Relaxed structures from a DFT study of W on Hf's site next to a vacancy of Hf in HfO2 (P21/c)

They can include metastable forms and reference structures, such as a clean host or a free molecule. Learned potentials proposed many of the starting structures, and made any amorphous part.

A periodic cell (Hf46O96W, charge -2), relaxed in HSE06:
143
Lattice="-4.2463 10.3485 -5.2284 4.2463 10.3485 5.2284 11.134 -5.1742 -5.2284" pbc="T T T"
Hf 7.771 7.558 -8.942
O 6.288 6.407 -7.893
O 6.681 3.998 -7.656
O 6.7 9.068 -7.719
O 8.526 1.734 -7.006
O 8.5 6.825 -6.972
O 3.395 6.864 -7.045
Hf -0.003 7.98 -6.76
Hf 5.112 7.964 -6.755
Hf 5.132 2.826 -6.746
Hf 7.339 0.22 -6.311
O 8.858 4.316 -6.264
Hf 2.201 5.381 -6.298
Hf 2.211 10.566 -6.333
Hf 7.349 10.586 -6.331
W 7.503 5.423 -6.219
O 9.054 -0.889 -6.035
O 3.905 4.271 -6
O 9.043 9.438 -6.002
O -1.193 9.48 -6.031
O 3.933 9.468 -6.04
O 5.772 1.349 -5.354
O 5.734 6.477 -5.394
O 5.784 11.685 -5.353
O 10.907 -3.835 -5.319
O 10.849 1.282 -5.346
O 0.641 6.507 -5.325
O 0.644 11.675 -5.34
O 10.903 11.7 -5.336
O 6.29 3.901 -5.142
O 1.126 9.009 -5.142
O 6.236 9.004 -5.113
O 7.929 5.99 -4.571
O 8.047 0.792 -4.401
O 2.963 6.053 -4.428
O -2.165 11.228 -4.404
O 2.95 11.213 -4.43
O 8.089 11.235 -4.431
Hf 4.685 4.961 -4.152
Hf 4.678 10.155 -4.161
Hf 9.798 -0.222 -4.138
Hf -0.438 10.134 -4.148
Hf 9.803 10.143 -4.129
Hf 9.806 15.315 -4.124
Hf 6.979 2.401 -3.679
Hf 11.951 2.474 -3.718
Hf 11.98 7.476 -3.692
Hf 1.78 7.558 -3.706
Hf 6.878 7.57 -3.694
Hf 1.773 12.704 -3.689
Hf 6.895 12.731 -3.711
Hf 12.047 12.739 -3.679
O 8.644 -1.761 -3.421
O 8.641 3.33 -3.426
O 3.492 3.471 -3.401
O -1.605 8.622 -3.422
O 3.505 8.635 -3.428
O 8.62 8.6 -3.44
O -1.649 13.798 -3.381
O 3.474 13.814 -3.399
O 8.629 13.82 -3.401
O 5.306 1.243 -2.715
O 10.465 1.219 -2.737
O 5.326 6.435 -2.746
O 0.195 6.452 -2.706
O 0.178 11.608 -2.739
O 5.331 11.608 -2.736
O 10.462 11.65 -2.732
O 5.321 16.772 -2.701
O 10.548 6.538 -2.568
O 0.693 9.11 -2.567
O 5.821 -1.266 -2.516
O 0.681 3.932 -2.497
O 5.804 3.925 -2.502
O 5.813 9.096 -2.507
O 10.917 9.147 -2.508
O 0.683 14.27 -2.479
O 5.793 14.26 -2.474
O 11.097 3.789 -2.348
O 2.52 1.717 -1.799
O 7.624 1.7 -1.781
O 12.823 1.654 -1.834
O 12.876 6.803 -1.838
O 2.522 6.887 -1.826
O 7.635 6.881 -1.839
O 2.521 12.044 -1.826
O 7.651 12.067 -1.822
O 2.527 17.241 -1.808
Hf 9.362 2.864 -1.628
Hf -0.903 2.795 -1.544
Hf 4.248 2.796 -1.528
Hf 9.398 7.923 -1.546
Hf -0.835 7.961 -1.519
Hf 4.228 7.991 -1.525
Hf 4.213 13.136 -1.521
Hf -0.824 13.182 -1.481
Hf 1.334 0.214 -1.073
Hf 1.336 5.402 -1.064
Hf 6.467 5.39 -1.086
Hf 11.571 5.372 -1.116
Hf 6.488 10.569 -1.086
Hf 1.333 15.754 -1.071
Hf 1.277 10.544 -1.035
O 3.04 4.29 -0.786
O 8.166 4.306 -0.784
O 13.342 4.292 -0.77
O 3.085 9.49 -0.808
O 8.189 9.484 -0.809
O 3.048 14.653 -0.784
O -0.111 11.807 -0.171
O 4.881 6.507 -0.121
O 9.993 6.495 -0.055
O 0.343 8.908 -0.061
O 4.907 11.683 -0.112
O 0.248 3.83 0.122
O 5.351 3.842 0.125
O 5.388 9.014 0.118
O 10.503 9 0.104
O 5.354 14.193 0.134
O 0.244 14.258 0.134
O 10.483 3.874 0.169
O 0.264 19.381 0.159
O 2.062 6.068 0.793
O 7.198 6.06 0.797
O 12.35 6.059 0.797
O 2.108 11.208 0.806
O 7.217 11.233 0.801
O 2.082 16.419 0.814
Hf 3.76 4.968 1.09
Hf 8.921 4.953 1.098
Hf 3.798 10.128 1.086
Hf 8.941 10.139 1.072
Hf 3.78 15.294 1.106
Hf 6.023 7.549 1.53
Hf 11.146 7.528 1.525
Hf 6.029 12.722 1.534
O 2.625 8.627 1.806
O 7.744 8.646 1.817
O 2.597 13.811 1.817
O 4.468 6.421 2.497
O 4.478 11.601 2.503
O 4.932 9.09 2.747
Hf 3.332 7.975 3.699

A periodic cell (Hf46O96W, charge -3, net moment 1 μB), relaxed in HSE06:
143
Lattice="-4.2463 10.3485 -5.2284 4.2463 10.3485 5.2284 11.134 -5.1742 -5.2284" pbc="T T T"
Hf 7.783 7.486 -8.824
O 6.048 6.559 -8.11
O 6.593 3.814 -7.885
O 6.681 9.131 -7.723
O 8.521 1.755 -7.007
O 3.378 6.896 -7.031
O 8.501 7.03 -7.024
Hf 5.16 2.871 -6.761
Hf -0.012 7.976 -6.757
Hf 5.192 7.877 -6.735
Hf 7.342 0.213 -6.323
Hf 2.21 5.395 -6.308
Hf 2.251 10.552 -6.309
Hf 7.341 10.572 -6.315
O 9.057 -0.888 -6.026
O 3.894 4.311 -6.034
O -1.187 9.468 -6.026
O 3.951 9.452 -6.019
O 9.1 9.56 -6.049
O 9.266 4.38 -5.906
O 10.907 -3.874 -5.397
O 5.768 1.266 -5.363
O 5.763 11.687 -5.351
O 10.896 1.324 -5.341
O 0.617 6.509 -5.343
O 10.87 6.475 -5.312
O 0.658 11.678 -5.345
O 10.891 11.706 -5.329
O 5.621 6.614 -5.18
O 6.105 3.708 -5.056
O 1.127 9.01 -5.112
O 6.307 9.05 -5.116
O 8.092 0.89 -4.44
O 2.914 6.021 -4.413
O -2.158 11.215 -4.438
O 2.966 11.215 -4.424
O 8.092 11.249 -4.423
W 9.673 4.928 -4.234
Hf 4.738 4.98 -4.192
Hf 4.693 10.109 -4.16
Hf 9.796 -0.237 -4.125
O 8.17 5.991 -4.092
Hf -0.455 10.131 -4.138
Hf 9.803 10.133 -4.136
Hf 9.817 15.327 -4.112
Hf 6.863 2.365 -3.733
Hf 12.026 2.385 -3.709
Hf 1.783 7.531 -3.699
Hf 6.895 7.497 -3.723
Hf 12 7.521 -3.702
Hf 1.765 12.718 -3.694
Hf 6.907 12.73 -3.691
Hf 11.993 12.779 -3.675
O 8.568 -1.661 -3.396
O 3.485 3.479 -3.397
O 8.616 3.48 -3.439
O -1.622 8.638 -3.391
O 3.492 8.626 -3.409
O 8.619 8.643 -3.428
O -1.61 13.822 -3.447
O 3.492 13.796 -3.429
O 8.511 13.897 -3.393
O 10.442 6.408 -2.754
O 5.329 1.258 -2.74
O 10.449 1.278 -2.736
O 0.203 6.423 -2.719
O 5.319 6.41 -2.66
O 0.203 11.597 -2.721
O 5.327 11.6 -2.734
O 10.469 11.561 -2.718
O 5.317 16.783 -2.737
O 10.869 3.96 -2.575
O 5.791 -1.245 -2.495
O 0.679 3.914 -2.49
O 5.819 3.916 -2.477
O 0.69 9.091 -2.504
O 5.808 9.088 -2.516
O 10.941 9.066 -2.492
O 0.704 14.28 -2.506
O 5.776 14.275 -2.502
O 2.533 1.712 -1.822
O 7.65 1.72 -1.816
O 12.75 1.76 -1.805
O 2.508 6.893 -1.796
O 12.77 6.874 -1.825
O 2.513 12.059 -1.815
O 7.653 12.067 -1.818
O 2.507 17.237 -1.805
O 7.585 6.958 -1.734
Hf -0.884 2.793 -1.517
Hf 4.241 2.818 -1.537
Hf 9.361 2.805 -1.539
Hf -0.863 7.968 -1.519
Hf 4.246 7.97 -1.529
Hf 9.346 7.963 -1.542
Hf -0.967 13.124 -1.539
Hf 4.226 13.146 -1.533
Hf 1.335 0.222 -1.095
Hf 1.333 5.372 -1.066
Hf 6.453 5.397 -1.08
Hf 11.573 5.392 -1.104
Hf 1.318 10.552 -1.068
Hf 6.478 10.574 -1.108
Hf 1.313 15.735 -1.066
O 3.061 4.311 -0.797
O 8.175 4.309 -0.813
O 13.285 4.295 -0.8
O 3.069 9.488 -0.812
O 8.186 9.483 -0.808
O 3.042 14.647 -0.803
O 4.883 6.516 -0.084
O 9.987 6.493 -0.134
O 4.903 11.68 -0.133
O 0.23 3.832 0.125
O 5.366 3.844 0.119
O 10.482 3.838 0.085
O 0.352 8.99 0.108
O 5.377 9.016 0.104
O 10.489 8.995 0.111
O 0.24 14.187 0.134
O 5.345 14.187 0.115
O 0.262 19.381 0.059
O 7.19 6.026 0.829
O 2.076 6.052 0.813
O 12.294 6.059 0.772
O 2.1 11.242 0.785
O 7.207 11.221 0.794
O 2.065 16.386 0.818
Hf 3.802 4.957 1.105
Hf 8.92 4.961 1.079
Hf 3.808 10.14 1.069
Hf 8.93 10.131 1.073
Hf 3.768 15.303 1.091
Hf 6.016 7.545 1.535
Hf 11.166 7.549 1.535
Hf 6.044 12.736 1.524
O 2.624 8.65 1.812
O 7.734 8.629 1.806
O 2.607 13.801 1.82
O 4.437 6.439 2.519
O 4.465 11.611 2.475
O 4.937 9.101 2.706
Hf 3.352 7.997 3.705

A periodic cell (Hf46O96W, charge -3, net moment 1 μB), relaxed in HSE06:
143
Lattice="-4.2463 10.3485 -5.2284 4.2463 10.3485 5.2284 11.134 -5.1742 -5.2284" pbc="T T T"
Hf 7.781 7.485 -8.827
O 6.046 6.56 -8.107
O 6.591 3.806 -7.89
O 6.678 9.129 -7.715
O 8.531 1.674 -7.072
O 3.383 6.893 -7.027
O 8.51 7.009 -7.041
Hf 5.159 2.873 -6.76
Hf -0.016 7.977 -6.753
Hf 5.192 7.877 -6.733
Hf 7.338 0.205 -6.329
Hf 2.205 5.397 -6.304
Hf 2.249 10.559 -6.314
Hf 7.338 10.581 -6.318
O 9.047 -0.907 -6.007
O 3.89 4.313 -6.028
O -1.191 9.466 -6.024
O 3.945 9.451 -6.013
O 9.085 9.548 -6.044
O 9.11 4.172 -5.87
O 10.912 -3.871 -5.391
O 5.77 1.266 -5.366
O 10.903 1.346 -5.34
O 0.615 6.511 -5.342
O 10.86 6.462 -5.313
O 0.656 11.681 -5.348
O 5.76 11.692 -5.35
O 10.886 11.702 -5.336
O 5.657 6.612 -5.17
O 6.099 3.714 -5.05
O 1.122 9.014 -5.104
O 6.3 9.061 -5.109
O 8.101 0.902 -4.458
O 2.919 6.035 -4.416
O -2.155 11.221 -4.445
O 2.965 11.227 -4.431
O 8.092 11.259 -4.431
W 9.652 4.936 -4.25
Hf 4.728 4.982 -4.189
O 8.322 6.112 -4.233
Hf 4.68 10.119 -4.161
Hf 9.794 -0.236 -4.122
Hf -0.462 10.126 -4.134
Hf 9.798 10.133 -4.138
Hf 9.816 15.325 -4.111
Hf 6.871 2.364 -3.744
Hf 12.017 2.4 -3.704
Hf 1.77 7.531 -3.693
Hf 6.877 7.541 -3.718
Hf 11.998 7.516 -3.689
Hf 1.758 12.722 -3.696
Hf 6.905 12.732 -3.688
Hf 11.984 12.764 -3.687
O 8.563 -1.65 -3.381
O 3.482 3.484 -3.394
O 8.624 3.49 -3.43
O -1.637 8.636 -3.403
O 3.484 8.639 -3.4
O 8.604 8.662 -3.413
O -1.621 13.833 -3.442
O 3.481 13.804 -3.422
O 8.502 13.907 -3.383
O 5.332 1.262 -2.744
O 10.448 1.281 -2.736
O 0.216 6.402 -2.729
O 5.325 6.419 -2.665
O 10.46 6.438 -2.687
O 0.2 11.597 -2.724
O 5.325 11.597 -2.732
O 10.448 11.562 -2.723
O 5.318 16.784 -2.725
O 5.786 -1.244 -2.49
O 0.679 3.904 -2.485
O 5.825 3.924 -2.48
O 10.891 3.947 -2.549
O 0.673 9.086 -2.486
O 5.812 9.08 -2.518
O 10.934 9.069 -2.49
O 0.696 14.276 -2.508
O 5.769 14.274 -2.495
O 2.537 1.709 -1.825
O 7.656 1.715 -1.828
O 12.754 1.752 -1.817
O 2.511 6.891 -1.798
O 7.615 6.907 -1.794
O 12.794 6.856 -1.828
O 2.512 12.051 -1.822
O 7.653 12.064 -1.818
O 2.508 17.23 -1.815
Hf -0.884 2.794 -1.512
Hf 4.24 2.82 -1.538
Hf 9.362 2.819 -1.532
Hf -0.915 7.973 -1.515
Hf 4.234 7.973 -1.527
Hf 9.356 7.953 -1.536
Hf -0.972 13.124 -1.54
Hf 4.22 13.146 -1.531
Hf 1.334 0.222 -1.095
Hf 1.326 5.379 -1.069
Hf 6.447 5.396 -1.076
Hf 11.57 5.396 -1.094
Hf 1.31 10.558 -1.07
Hf 6.48 10.576 -1.103
Hf 1.312 15.732 -1.072
O 3.056 4.312 -0.798
O 8.163 4.3 -0.798
O 13.281 4.287 -0.788
O 3.047 9.475 -0.8
O 8.169 9.464 -0.796
O 3.036 14.637 -0.802
O 4.883 6.519 -0.088
O 9.98 6.493 -0.108
O 4.9 11.681 -0.131
O 0.228 3.843 0.13
O 5.361 3.849 0.118
O 10.475 3.845 0.099
O 5.367 9.02 0.101
O 10.484 8.992 0.117
O 0.276 9.058 0.148
O 0.233 14.18 0.136
O 5.342 14.19 0.12
O 0.26 19.381 0.054
O 7.194 6.045 0.816
O 2.077 6.067 0.807
O 12.3 6.07 0.774
O 7.208 11.227 0.79
O 2.102 11.256 0.776
O 2.068 16.39 0.79
Hf 3.791 4.961 1.103
Hf 8.917 4.964 1.087
Hf 3.802 10.146 1.07
Hf 8.927 10.129 1.074
Hf 3.763 15.302 1.093
Hf 6.011 7.549 1.535
Hf 11.165 7.549 1.543
Hf 6.041 12.738 1.527
O 7.727 8.637 1.815
O 2.614 8.661 1.815
O 2.596 13.812 1.832
O 4.436 6.441 2.514
O 4.467 11.609 2.476
O 4.932 9.101 2.703
Hf 3.349 8.001 3.703

A periodic cell (Hf46O96W, charge -2), relaxed in DD-r2SCAN (22% exact exchange):
143
Lattice="-4.2408 10.328 -5.2028 4.2408 10.328 5.2028 11.0645 -5.164 -5.2028" pbc="T T T"
Hf 7.704 7.544 -8.9
O 6.228 6.387 -7.848
O 6.649 9.049 -7.688
O 6.635 3.987 -7.626
O 8.447 1.752 -6.952
O 3.342 6.872 -6.993
O 8.422 6.835 -6.924
Hf 5.087 2.815 -6.715
Hf 5.067 7.945 -6.723
Hf -0.023 7.96 -6.728
Hf 7.282 0.213 -6.282
O 8.819 4.332 -6.26
Hf 2.168 5.367 -6.27
Hf 2.18 10.543 -6.306
Hf 7.29 10.559 -6.301
W 7.448 5.408 -6.191
O 9.006 -0.866 -6.025
O 3.883 4.284 -5.992
O 8.992 9.436 -5.99
O -1.193 9.48 -6.021
O 3.91 9.472 -6.033
O 5.684 6.471 -5.36
O 10.83 -3.828 -5.289
O 5.723 1.35 -5.323
O 10.775 1.28 -5.316
O 0.614 6.495 -5.296
O 0.618 11.653 -5.312
O 5.732 11.667 -5.326
O 10.825 11.676 -5.305
O 6.253 3.894 -5.128
O 1.111 8.989 -5.123
O 6.196 8.986 -5.095
O 7.868 5.956 -4.539
O 7.976 0.764 -4.36
O 2.919 6.019 -4.39
O -2.182 11.185 -4.368
O 2.909 11.171 -4.395
O 8.019 11.191 -4.392
Hf 9.737 -0.22 -4.118
Hf 4.649 4.954 -4.133
Hf -0.449 10.114 -4.129
Hf 4.643 10.137 -4.143
Hf 9.743 10.123 -4.109
Hf 9.746 15.286 -4.106
Hf 6.934 2.4 -3.668
Hf 11.881 2.466 -3.702
Hf 1.757 7.545 -3.69
Hf 11.904 7.463 -3.677
Hf 6.833 7.554 -3.681
Hf 1.75 12.68 -3.674
Hf 6.848 12.708 -3.695
Hf 11.973 12.716 -3.662
O 8.608 -1.783 -3.426
O 8.609 3.298 -3.437
O 3.478 3.443 -3.406
O -1.595 8.581 -3.426
O 3.489 8.599 -3.431
O 8.579 8.562 -3.443
O -1.641 13.753 -3.383
O 3.459 13.767 -3.4
O 8.592 13.769 -3.404
O 5.266 1.238 -2.701
O 10.4 1.212 -2.719
O 0.179 6.434 -2.69
O 5.284 6.419 -2.729
O 0.16 11.582 -2.723
O 5.29 11.583 -2.719
O 10.396 11.619 -2.714
O 5.28 16.735 -2.686
O 10.478 6.516 -2.561
O 0.684 9.093 -2.556
O 5.789 -1.262 -2.51
O 0.677 3.924 -2.492
O 5.774 3.918 -2.5
O 5.781 9.079 -2.503
O 10.862 9.125 -2.501
O 0.676 14.241 -2.475
O 5.762 14.232 -2.469
O 11.039 3.784 -2.344
O 2.488 1.731 -1.776
O 7.563 1.723 -1.758
O 12.742 1.665 -1.809
O 12.788 6.813 -1.808
O 2.49 6.89 -1.804
O 7.577 6.883 -1.817
O 2.488 12.036 -1.804
O 7.593 12.062 -1.796
O 2.495 17.225 -1.784
Hf 9.313 2.856 -1.623
Hf -0.902 2.787 -1.537
Hf 4.223 2.786 -1.524
Hf -0.838 7.941 -1.509
Hf 9.345 7.902 -1.54
Hf 4.202 7.972 -1.52
Hf 4.187 13.105 -1.514
Hf -0.827 13.15 -1.476
Hf 1.321 0.209 -1.07
Hf 1.324 5.386 -1.062
Hf 6.428 5.374 -1.083
Hf 11.507 5.357 -1.114
Hf 6.449 10.543 -1.084
Hf 1.32 15.718 -1.067
Hf 1.261 10.52 -1.029
O 3.037 4.299 -0.802
O 8.134 4.314 -0.799
O 13.285 4.302 -0.785
O 3.075 9.487 -0.821
O 8.159 9.484 -0.826
O 3.042 14.641 -0.799
O -0.124 11.781 -0.167
O 4.849 6.496 -0.117
O 9.937 6.484 -0.053
O 0.343 8.887 -0.06
O 4.874 11.66 -0.109
O 0.251 3.82 0.114
O 5.331 3.831 0.116
O 5.366 8.993 0.109
O 10.455 8.978 0.096
O 0.247 14.224 0.127
O 5.333 14.161 0.126
O 0.267 19.338 0.149
O 10.436 3.863 0.159
O 2.042 6.037 0.802
O 7.15 6.028 0.808
O 12.275 6.022 0.812
O 2.085 11.168 0.817
O 7.169 11.189 0.811
O 2.058 16.366 0.827
Hf 8.879 4.945 1.091
Hf 3.746 4.96 1.083
Hf 3.781 10.11 1.078
Hf 8.901 10.121 1.065
Hf 3.764 15.266 1.099
Hf 5.995 7.536 1.52
Hf 11.093 7.515 1.514
Hf 6 12.698 1.524
O 2.63 8.59 1.78
O 7.723 8.608 1.789
O 2.602 13.764 1.79
O 4.446 6.406 2.489
O 4.455 11.575 2.494
O 4.921 9.073 2.725
Hf 3.327 7.955 3.68

A periodic cell (Hf46O96W, charge -3, net moment 1 μB), relaxed in DD-r2SCAN (22% exact exchange):
143
Lattice="-4.2408 10.328 -5.2028 4.2408 10.328 5.2028 11.0645 -5.164 -5.2028" pbc="T T T"
Hf 7.715 7.474 -8.781
O 5.989 6.543 -8.064
O 6.544 3.814 -7.844
O 6.628 9.116 -7.692
O 8.444 1.771 -6.955
O 3.325 6.902 -6.982
O 8.416 7.04 -6.965
Hf 5.118 2.863 -6.727
Hf 5.145 7.862 -6.702
Hf -0.033 7.957 -6.724
Hf 7.284 0.21 -6.293
Hf 2.179 5.382 -6.277
Hf 2.216 10.528 -6.28
Hf 7.285 10.548 -6.286
O 9.009 -0.865 -6.016
O 3.869 4.32 -6.021
O -1.187 9.469 -6.014
O 3.922 9.452 -6.005
O 9.053 9.565 -6.041
O 9.209 4.392 -5.89
O 10.831 -3.863 -5.364
O 5.717 1.267 -5.333
O 10.819 1.324 -5.31
O 0.591 6.499 -5.311
O 10.794 6.468 -5.282
O 0.63 11.658 -5.314
O 5.71 11.666 -5.319
O 10.815 11.686 -5.298
O 5.575 6.604 -5.155
O 1.111 8.991 -5.092
O 6.263 9.032 -5.097
O 6.069 3.702 -5.037
O 8.024 0.87 -4.403
O 2.876 5.994 -4.376
O -2.174 11.175 -4.4
O 2.922 11.175 -4.385
O 8.022 11.204 -4.384
W 9.607 4.92 -4.214
Hf 4.706 4.972 -4.173
Hf 9.737 -0.232 -4.105
Hf -0.464 10.115 -4.118
Hf 4.656 10.094 -4.139
Hf 9.743 10.118 -4.117
Hf 9.757 15.3 -4.091
O 8.089 5.951 -4.041
Hf 6.816 2.364 -3.715
Hf 11.954 2.384 -3.69
Hf 1.761 7.519 -3.68
Hf 6.846 7.488 -3.708
Hf 11.928 7.511 -3.686
Hf 1.742 12.698 -3.676
Hf 6.858 12.708 -3.674
Hf 11.923 12.758 -3.658
O 8.526 -1.674 -3.398
O 3.468 3.455 -3.398
O 8.575 3.45 -3.437
O -1.613 8.604 -3.39
O 3.475 8.593 -3.407
O 8.58 8.603 -3.433
O -1.598 13.768 -3.447
O 3.476 13.751 -3.429
O 8.475 13.845 -3.398
O 5.286 1.254 -2.721
O 10.383 1.274 -2.717
O 0.186 6.41 -2.7
O 10.375 6.393 -2.739
O 10.401 11.54 -2.701
O 0.185 11.573 -2.702
O 5.282 11.575 -2.715
O 5.275 16.748 -2.718
O 10.812 3.954 -2.566
O 5.278 6.397 -2.646
O 5.759 -1.241 -2.489
O 0.672 3.909 -2.483
O 5.787 3.91 -2.47
O 0.683 9.076 -2.496
O 5.777 9.072 -2.509
O 10.882 9.053 -2.486
O 5.745 14.249 -2.495
O 0.696 14.254 -2.498
O 2.5 1.728 -1.798
O 7.592 1.734 -1.79
O 12.664 1.78 -1.776
O 2.476 6.897 -1.769
O 12.684 6.882 -1.798
O 2.48 12.055 -1.788
O 7.594 12.063 -1.793
O 2.475 17.222 -1.781
O 7.526 6.969 -1.705
Hf -0.886 2.784 -1.51
Hf 4.216 2.81 -1.529
Hf 9.309 2.796 -1.53
Hf 9.294 7.944 -1.535
Hf -0.866 7.951 -1.509
Hf 4.22 7.952 -1.521
Hf -0.968 13.095 -1.528
Hf 4.201 13.118 -1.524
Hf 1.322 0.22 -1.091
Hf 1.32 5.358 -1.061
Hf 6.416 5.385 -1.078
Hf 11.51 5.378 -1.1
Hf 1.305 10.53 -1.063
Hf 6.44 10.55 -1.104
Hf 1.299 15.701 -1.062
O 3.054 4.321 -0.808
O 8.144 4.321 -0.826
O 13.231 4.31 -0.816
O 3.062 9.488 -0.824
O 8.157 9.486 -0.824
O 3.036 14.638 -0.816
O 4.85 6.504 -0.08
O 9.931 6.483 -0.129
O 4.871 11.66 -0.126
O 0.234 3.82 0.121
O 5.344 3.835 0.113
O 10.435 3.83 0.081
O 0.35 8.968 0.102
O 5.355 8.996 0.098
O 10.442 8.977 0.104
O 0.242 14.158 0.127
O 5.324 14.158 0.109
O 0.265 19.34 0.056
O 2.051 6.018 0.829
O 7.141 5.995 0.841
O 12.222 6.028 0.785
O 2.076 11.2 0.799
O 7.158 11.18 0.807
O 2.043 16.337 0.831
Hf 3.785 4.948 1.101
Hf 8.879 4.954 1.074
Hf 3.792 10.124 1.064
Hf 8.889 10.115 1.067
Hf 3.753 15.277 1.087
Hf 5.987 7.532 1.525
Hf 11.112 7.536 1.526
Hf 6.016 12.714 1.515
O 2.629 8.611 1.785
O 7.713 8.593 1.779
O 2.611 13.755 1.792
O 4.415 6.425 2.511
O 4.441 11.587 2.468
O 4.925 9.086 2.688
Hf 3.346 7.979 3.687

A periodic cell (Hf46O96W, charge -2), relaxed in r2SCAN:
143
Lattice="-4.2421 10.3633 -5.2226 4.2421 10.3633 5.2226 11.0983 -5.1817 -5.2226" pbc="T T T"
Hf 7.733 7.567 -8.938
O 6.247 6.414 -7.887
O 6.665 4.002 -7.653
O 6.68 9.082 -7.715
O 8.479 1.757 -6.978
O 3.362 6.896 -7.017
O 8.456 6.86 -6.949
Hf -0.011 7.992 -6.753
Hf 5.111 2.829 -6.739
Hf 5.092 7.977 -6.748
Hf 7.307 0.219 -6.307
O 8.862 4.34 -6.275
Hf 2.182 5.39 -6.296
Hf 2.192 10.583 -6.331
Hf 7.315 10.601 -6.327
W 7.478 5.429 -6.212
O 3.927 9.504 -6.058
O 9.034 -0.869 -6.05
O 3.9 4.299 -6.018
O -1.188 9.512 -6.046
O 9.021 9.469 -6.015
O 5.705 6.493 -5.382
O 10.86 -3.84 -5.314
O 10.804 1.286 -5.337
O 5.741 1.353 -5.345
O 0.62 6.518 -5.319
O 0.624 11.693 -5.333
O 5.751 11.707 -5.349
O 10.856 11.715 -5.328
O 6.276 3.902 -5.142
O 1.125 9.019 -5.14
O 6.222 9.015 -5.113
O 7.902 5.977 -4.542
O 8.005 0.769 -4.376
O 2.935 6.04 -4.405
O -2.179 11.224 -4.382
O 2.925 11.21 -4.41
O 8.046 11.228 -4.405
Hf 4.663 10.167 -4.157
Hf 9.768 -0.225 -4.132
Hf 4.668 4.965 -4.146
Hf -0.443 10.145 -4.143
Hf 9.773 10.153 -4.123
Hf 9.776 15.334 -4.12
Hf 6.954 2.404 -3.681
Hf 11.911 2.473 -3.718
Hf 11.935 7.483 -3.692
Hf 1.765 7.566 -3.706
Hf 6.852 7.575 -3.697
Hf 1.759 12.719 -3.689
Hf 6.868 12.747 -3.711
Hf 12.005 12.753 -3.678
O 8.604 8.59 -3.459
O 8.63 -1.787 -3.44
O 8.631 3.315 -3.45
O 3.49 3.454 -3.422
O -1.597 8.611 -3.44
O 3.5 8.629 -3.446
O -1.64 13.8 -3.399
O 3.471 13.813 -3.417
O 8.616 13.816 -3.421
O 5.278 1.241 -2.712
O 10.425 1.217 -2.732
O 5.297 6.439 -2.741
O 0.18 6.456 -2.703
O 0.162 11.62 -2.734
O 5.303 11.622 -2.733
O 10.42 11.658 -2.726
O 5.292 16.792 -2.699
O 10.5 6.536 -2.577
O 0.694 9.124 -2.564
O 5.811 -1.266 -2.518
O 0.687 3.939 -2.5
O 5.795 3.931 -2.506
O 5.802 9.111 -2.51
O 10.895 9.156 -2.509
O 0.687 14.291 -2.482
O 5.783 14.282 -2.478
O 11.07 3.801 -2.357
O 2.498 1.737 -1.781
O 7.586 1.728 -1.763
O 12.775 1.673 -1.811
O 12.82 6.837 -1.813
O 2.5 6.914 -1.808
O 7.599 6.908 -1.82
O 2.498 12.078 -1.807
O 7.614 12.105 -1.801
O 2.505 17.285 -1.788
Hf 9.337 2.871 -1.628
Hf -0.902 2.801 -1.542
Hf 4.237 2.8 -1.527
Hf 9.372 7.933 -1.544
Hf -0.835 7.972 -1.514
Hf 4.216 8.005 -1.524
Hf -0.823 13.203 -1.481
Hf 4.201 13.155 -1.519
Hf 1.323 0.215 -1.077
Hf 1.327 5.41 -1.068
Hf 6.442 5.398 -1.089
Hf 11.532 5.378 -1.121
Hf 6.465 10.584 -1.091
Hf 1.324 15.777 -1.074
Hf 1.262 10.561 -1.036
O 3.043 4.315 -0.809
O 8.154 4.33 -0.805
O 13.316 4.318 -0.793
O 3.081 9.52 -0.827
O 8.178 9.516 -0.833
O 3.049 14.691 -0.804
O -0.133 11.818 -0.168
O 4.857 6.519 -0.119
O 9.956 6.505 -0.057
O 0.347 8.921 -0.056
O 4.882 11.7 -0.112
O 0.255 3.833 0.115
O 5.346 3.843 0.119
O 5.381 9.024 0.112
O 10.483 9.007 0.098
O 5.349 14.209 0.128
O 0.252 14.271 0.13
O 10.464 3.876 0.16
O 0.27 19.403 0.152
O 7.167 6.048 0.814
O 12.303 6.043 0.816
O 2.046 6.058 0.808
O 2.087 11.205 0.823
O 7.186 11.227 0.817
O 2.064 16.422 0.832
Hf 3.753 4.973 1.089
Hf 8.9 4.957 1.097
Hf 3.789 10.139 1.084
Hf 8.921 10.151 1.071
Hf 3.773 15.312 1.105
Hf 11.114 7.536 1.518
Hf 6.004 7.557 1.523
Hf 6.009 12.736 1.528
O 2.631 8.618 1.784
O 7.736 8.637 1.793
O 2.603 13.811 1.794
O 4.449 6.427 2.496
O 4.457 11.614 2.5
O 4.931 9.105 2.737
Hf 3.331 7.988 3.696
